Relaxed crystal structures

PbS (Cmcm), relaxed in optB86b-vdW:
{"group": "Cmcm", "cell": {"a": 4.133, "b": 11.696, "c": 4.286}, "sites": [["Pb", "4c", 0, 0.1275, 0.25], ["S", "4c", 0, 0.3593, 0.25]]}

PbS2 (P2), relaxed in optB86b-vdW:
{"group": "P2", "cell": {"a": 4.31, "b": 4.13, "c": 12.867, "beta": 90.94}, "sites": [["Pb", "1a", 0, 0, 0], ["S", "1c", 0.5, 0.5027, 0], ["Pb", "2e", 0.4849, 0.5033, 0.2257], ["S", "2e", 0.03, -0.001, 0.2259], ["S", "2e", 0.662, 0.9242, 0.4382], ["S", "1b", 0, 0.6171, 0.5]]}

Pb4S7 (C2), relaxed in optB86b-vdW:
{"group": "C2", "cell": {"a": 32.031, "b": 4.165, "c": 4.289, "beta": 98.02}, "sites": [["Pb", "4c", 0.1102, 0.503, 0.6224], ["Pb", "4c", 0.2009, -0.0031, 0.2014], ["S", "4c", 0.1135, -0.0066, 0.0963], ["S", "4c", 0.1976, 0.4972, 0.6885], ["S", "4c", 0.0249, 0.975, 0.3617], ["S", "2a", 0, 0.6679, 0]]}

PbS5 (P21/m), relaxed in optB86b-vdW:
{"group": "P2_1/m", "cell": {"a": 5.628, "b": 3.996, "c": 14.131, "beta": 110.51}, "sites": [["Pb", "2e", 0.1764, 0.25, 0.4034], ["S", "2e", 0.7139, 0.25, 0.4588], ["S", "2e", 0.4209, 0.25, 0.7392], ["S", "2e", 0.7817, 0.25, 0.8034], ["S", "2e", 0.6199, 0.25, 0.1337], ["S", "2e", 0.262, 0.25, 0.0647]]}

Pb2S5 (C2), relaxed in optB86b-vdW:
{"group": "C2", "cell": {"a": 20.219, "b": 4.149, "c": 4.311, "beta": 102.12}, "sites": [["Pb", "4c", 0.177, 0.503, 0.6898], ["S", "4c", 0.1858, 0.9914, 0.1838], ["S", "4c", 0.0396, 0.9966, 0.3753], ["S", "2a", 0, 0.6889, 0]]}

Pb8S11 (C2), relaxed in optB86b-vdW:
{"group": "C2", "cell": {"a": 55.766, "b": 4.179, "c": 4.26, "beta": 94.84}, "sites": [["Pb", "4c", 0.0632, 0.503, 0.5688], ["Pb", "4c", 0.1149, 0.9968, 0.1097], ["Pb", "4c", 0.17, 0.4974, 0.6668], ["Pb", "4c", 0.2228, 0.9976, 0.2213], ["S", "4c", 0.0645, 0.9927, 0.0398], ["S", "4c", 0.1138, 0.4976, 0.6016], ["S", "4c", 0.1708, 0.998, 0.1609], ["S", "4c", 0.2221, 0.4982, 0.719], ["S", "4c", 0.0143, 0.9601, 0.3515], ["S", "2a", 0, 0.6534, 0]]}

Pb2S3 (C2/m), relaxed in optB86b-vdW:
{"group": "C2/m", "cell": {"a": 7.527, "b": 4.28, "c": 8.965, "beta": 109}, "sites": [["Pb", "4i", 0.7619, 0, 0.2017], ["S", "2a", 0, 0, 0], ["S", "4i", 0.4971, 0, 0.3826]]}

PbS (P4/ncc), relaxed in optB86b-vdW:
{"group": "P4/ncc", "origin": 2, "cell": {"a": 9.41, "c": 12.025}, "sites": [["Pb", "4c", 0.25, 0.25, 0.1235], ["Pb", "16g", 0.6567, 0.4519, 0.1178], ["S", "4c", 0.25, 0.25, 0.8747], ["S", "16g", 0.6509, 0.4527, 0.8927]]}

PbS (P4/nnc), relaxed in optB86b-vdW:
{"group": "P4/nnc", "origin": 2, "cell": {"a": 9.401, "c": 12.137}, "sites": [["Pb", "4e", 0.25, 0.25, 0.1097], ["Pb", "16k", 0.6446, 0.4482, 0.1199], ["S", "4e", 0.25, 0.25, 0.8902], ["S", "16k", 0.6496, 0.4489, 0.8943]]}
